Relaxed surfaces of Mg2CuGaS4 (I-4)

Miller indices refer to the conventional cell with roughly a = 5.5 Å, c = 10.8 Å. A slab's termination, or an adsorbate's site, needn't be the most stable one. Unless it was free, the lattice is the bulk crystal's, which may come from another functional.

A (102) slab (6 Cu, 6 Ga, 12 Mg and 24 S atoms), relaxed in r2SCAN with the first 16 atoms held:
48
Lattice="5.4863 0 0 0 15.4946 0 0 0 24.1738" pbc="T T F"
S 4.133 13.634 11.034
S 4.235 1.909 11.125
Cu 0 3.862 11.115
Mg 0 7.736 11.115
S 3.995 9.682 11.099
Mg 0 11.609 11.115
Ga 0 15.483 11.115
S 4.097 5.717 11.203
S 1.39 3.945 12.97
S 1.251 15.487 13.036
Mg 2.743 1.92 13.052
Ga 2.743 5.793 13.052
S 1.492 7.714 13.062
Cu 2.743 9.667 13.052
S 1.353 11.522 13.14
Mg 2.743 13.54 13.052
S 3.923 13.547 6.955
S 4.226 5.762 7.138
S 4.155 2.035 7.167
S 3.956 9.563 7.243
Mg 5.129 11.619 7.566
Mg 5.19 15.374 7.581
Ga 5.17 3.908 7.794
Cu 5.088 7.706 7.778
Cu 2.95 13.507 9.019
Mg 2.804 5.908 9.112
S 1.381 7.84 9.127
Ga 2.747 9.693 9.128
Mg 2.738 1.873 9.174
S 1.368 3.897 9.239
S 1.495 11.634 9.171
S 1.394 15.351 9.285
S 4.187 9.708 14.883
S 3.981 5.774 14.959
Ga 5.485 11.571 15.002
S 4.265 13.538 14.996
S 4.115 1.784 15.07
Mg 0.003 3.879 15.059
Mg 0.075 7.643 15.102
Cu 0.145 15.459 15.094
Ga 2.35 1.908 16.463
Cu 2.266 5.738 16.459
Mg 2.445 9.535 16.547
Mg 2.451 13.572 16.558
S 1.2 11.583 16.944
S 1.304 0.072 17.088
S 1.396 3.781 17.056
S 1.296 7.605 17.138

A (110) slab (6 Cu, 6 Ga, 12 Mg and 24 S atoms), relaxed in r2SCAN:
48
Lattice="7.7588 0 0 0 10.94 0 0 0 25.9583" pbc="T T F"
S 5.806 1.739 6.974
S 1.906 7.134 6.959
Cu 0.767 5.619 7.869
Mg 5.959 10.87 8.37
Ga 5.712 2.923 8.794
S 4.035 4.389 8.948
Ga 1.924 8.098 8.895
S 7.75 4.081 9.121
S 3.968 9.447 9.056
S 7.728 9.405 9.181
Mg 2.15 3.029 9.344
Mg 5.816 7.955 9.472
S 5.827 1.385 10.751
S 1.846 1.27 11.007
Cu 3.733 5.361 10.974
S 2.056 6.95 10.954
Cu 7.648 10.862 10.98
Mg 0.149 5.467 11.111
Mg 3.89 10.836 11.075
S 5.749 6.563 11.369
S 3.727 4.005 12.849
Ga 1.914 2.608 12.89
Mg 5.812 2.697 12.869
S 7.634 9.493 12.896
S 0.125 4.023 13.062
Ga 5.845 8.078 13.069
Mg 1.947 8.167 13.09
S 4.031 9.475 13.109
S 2.01 1.093 14.589
Mg 7.61 10.937 14.847
Mg 3.869 5.366 14.884
S 5.702 1.48 15.004
Cu 0.111 5.392 14.979
S 5.912 6.74 14.951
Cu 4.026 10.831 14.984
S 1.932 6.855 15.207
Mg 1.943 2.485 16.486
Mg 5.609 8.499 16.615
S 0.031 3.935 16.777
S 0.009 9.551 16.838
S 3.791 3.977 16.902
S 3.724 9.859 17.011
Ga 5.834 2.628 17.063
Ga 2.046 8.393 17.164
Mg 1.8 5.4 17.589
Cu 6.992 0.149 18.089
S 5.853 1.664 18.999
S 1.953 7.209 18.984

A (112) slab (4 Cu, 4 Ga, 8 Mg and 16 S atoms), relaxed in r2SCAN with the first 8 atoms held:
32
Lattice="6.706 0 0 0 7.7588 0 0 0 26.9515" pbc="T T F"
S 1.155 2.012 13.463
S 4.5 7.661 13.489
S 4.417 3.977 13.606
S 1.042 5.747 13.622
Mg 2.218 0 14.336
Mg 5.571 1.94 14.336
Cu 2.218 3.879 14.336
Ga 5.571 5.819 14.336
S 2.235 4.113 7.12
S 5.545 5.652 7.108
S 2.46 7.745 7.068
Ga 3.464 5.841 7.941
Mg 0.341 7.227 8.007
Mg 2.87 2.08 8.119
Cu 0.293 4.378 8.212
S 3.39 5.909 10.28
S 6.661 0.096 10.354
S 0.022 3.751 10.352
S 3.302 1.87 10.488
Ga 1.118 1.905 11.181
Mg 4.431 3.922 11.163
Mg 1.115 5.82 11.173
Cu 4.482 7.722 11.167
S 1.956 3.756 16.63
S 5.644 5.88 16.608
S 5.542 1.704 16.687
Cu 0.218 7.703 16.936
S 2.395 0.083 17.056
Ga 3.436 2.225 17.531
Mg 6.325 3.76 17.614
Mg 3.402 5.514 17.59
S 4.287 3.685 19.121

A (101) slab (3 Cu, 3 Ga, 6 Mg and 12 S atoms), relaxed in r2SCAN with the first 10 atoms held:
24
Lattice="5.4863 0 0 -2.7432 6.1193 0 0 0 28.4052" pbc="T T F"
Cu 0 2.43 11.437
S 4.235 0.581 12.064
Ga 2.743 4.875 12.663
S 1.39 3.096 13.17
Mg 2.743 1.2 13.889
S -1.492 5.487 14.484
Mg 0 3.645 15.115
S 4.097 1.758 15.837
Cu 2.743 6.09 16.341
S 1.492 4.241 16.968
S -1.041 3.222 7.215
S 1.42 5.681 8.224
Ga -0.317 1.522 8.27
Mg 2.772 3.758 8.806
S 1.403 1.879 9.69
Mg 0.016 6.017 10.153
S -1.417 4.199 10.955
Ga 2.716 2.411 17.485
S 1.434 0.603 18.106
Mg 0.088 4.849 18.883
S 4.059 2.958 19.327
Mg -0.25 0.907 19.789
Cu 2.633 4.106 20.402
S 1.16 5.488 20.979
